Relaxed surfaces of SiS2 (I-42d)

Miller indices refer to the conventional cell with roughly a = 5.4 Å, c = 8.7 Å. A slab's termination, or an adsorbate's site, needn't be the most stable one. Unless it was free, the lattice is the bulk crystal's, which may come from another functional.

A (321) slab (56 S and 28 Si atoms), relaxed in r2SCAN+rVV10 with the first 34 atoms held:
84
Lattice="11.6541 0 0 -1.1474 14.9671 0 0 0 24.1687" pbc="T T F"
S 2.165 12.419 10.407
S 7.992 12.419 10.407
Si 0.706 5.588 10.48
Si 6.533 5.588 10.48
S 4.501 6.191 10.742
S 10.328 6.191 10.742
S 0.881 0.155 10.927
S 6.708 0.155 10.927
Si 1.766 14.469 10.854
Si 7.593 14.469 10.854
S 1.812 9.176 11.338
S 7.639 9.176 11.338
S 4.019 3.04 11.899
S 9.846 3.04 11.899
Si 1.413 11.176 11.973
Si 7.24 11.176 11.973
S -0.619 11.779 12.235
S 5.208 11.779 12.235
Si 3.62 5.09 12.346
Si 9.447 5.09 12.346
S 1.588 5.743 12.42
S 7.415 5.743 12.42
S 2.518 14.764 12.831
S 8.345 14.764 12.831
S 4.725 8.628 13.392
S 10.552 8.628 13.392
Si 3.267 1.797 13.466
Si 9.094 1.797 13.466
S 1.234 2.4 13.728
S 7.062 2.4 13.728
Si 4.326 10.678 13.839
Si 10.153 10.678 13.839
S 2.294 11.331 13.913
S 8.121 11.331 13.913
S 5.178 10.01 6.216
S 10.28 4.051 7.333
S 0.71 1.085 7.5
S 6.519 1.131 7.52
S 4.351 4.058 7.454
S 2.04 10.257 7.801
S 7.77 10.349 7.892
Si 4.239 10.561 7.882
S 4.904 12.824 7.954
S -0.948 12.746 8.149
Si 0.015 3.011 8.197
Si 5.783 3.002 8.232
S 1.431 6.913 8.903
S 7.227 6.933 8.896
Si 9.571 11.067 8.859
Si 4.639 14.658 8.973
Si 10.462 14.756 9.026
S 10.67 9.292 9.132
S 3.809 0.523 9.24
S 9.611 0.497 9.201
Si 1.195 9.033 9.31
Si 6.83 9.008 9.362
S 4.803 9.542 9.676
S 1.232 3.593 9.822
S 7.061 3.613 9.813
S 4.328 5.381 14.344
S 10.146 5.373 14.345
S 5.326 14.223 14.74
Si 0.16 1.024 14.805
Si 3.964 7.39 14.961
Si 9.761 7.386 14.962
S 7.757 8.076 15.2
S 1.95 8.07 15.271
S -0.035 14.218 15.281
S 4.114 1.955 15.387
Si 6.237 1.325 15.477
S 9.977 1.71 15.456
S -0.808 11.029 15.837
S 4.983 11.047 15.819
Si 4.263 13.06 16.086
Si 10.083 12.976 16.171
Si 0.954 6.574 16.371
Si 6.833 6.693 16.516
S 4.892 7.492 16.878
S 10.734 7.472 16.858
S 1.614 4.855 16.974
S 8.57 13.56 17.219
S 7.032 1.673 17.251
S 7.59 5.114 17.331
S 2.895 13.495 17.398

A (001) slab (16 S and 8 Si atoms), relaxed in r2SCAN+rVV10:
24
Lattice="5.4624 0 0 0 5.4624 0 0 0 31.1718" pbc="T T F"
S 0.992 1.367 6.549
Si 0.292 2.323 8.082
S 3.96 1.556 8.903
S 1.261 3.945 9.068
Si 2.733 2.803 10.127
S 1.513 1.415 11.225
S 3.969 4.151 11.213
Si 2.732 0.039 12.311
S 4.095 1.266 13.406
S 1.366 4.273 13.402
Si 0 0.038 14.495
S 1.228 1.403 15.587
S 4.235 4.134 15.585
Si 0 2.769 16.677
S 4.096 1.542 17.769
S 1.367 3.997 17.766
Si 2.731 2.77 18.861
S 3.949 4.147 19.947
S 1.493 1.42 19.959
Si 2.73 0.072 21.044
S 4.201 1.214 22.103
S 1.503 4.288 22.269
Si 5.17 5.054 23.09
S 4.47 4.098 24.623

A (100) slab (20 S and 10 Si atoms), relaxed in r2SCAN+rVV10:
30
Lattice="5.4624 0 0 0 8.7259 0 0 0 27.376" pbc="T T F"
S 4.299 7.758 6.746
S 1.436 5.467 7.021
Si 5.347 6.72 8.027
Si 2.486 4.754 8.63
S 4.319 5.226 9.38
S 1.215 7.581 9.542
S 1.514 3.165 9.564
S 4.117 1.063 9.719
Si 0.031 8.67 10.925
Si 2.777 2.12 10.987
S 1.383 1.035 12.183
S 3.973 3.251 12.335
S 4.246 7.596 12.301
S 1.369 5.429 12.461
Si 2.731 4.34 13.688
Si 0 6.524 13.688
S 4.093 5.429 14.915
S 1.489 3.251 15.041
S 1.216 7.596 15.075
S 4.08 1.035 15.193
Si 2.685 2.12 16.389
Si 5.431 8.67 16.451
S 1.345 1.063 17.657
S 3.948 3.165 17.812
S 4.247 7.581 17.834
S 1.143 5.226 17.996
Si 2.977 4.754 18.746
Si 0.116 6.72 19.35
S 4.027 5.467 20.355
S 1.163 7.758 20.63
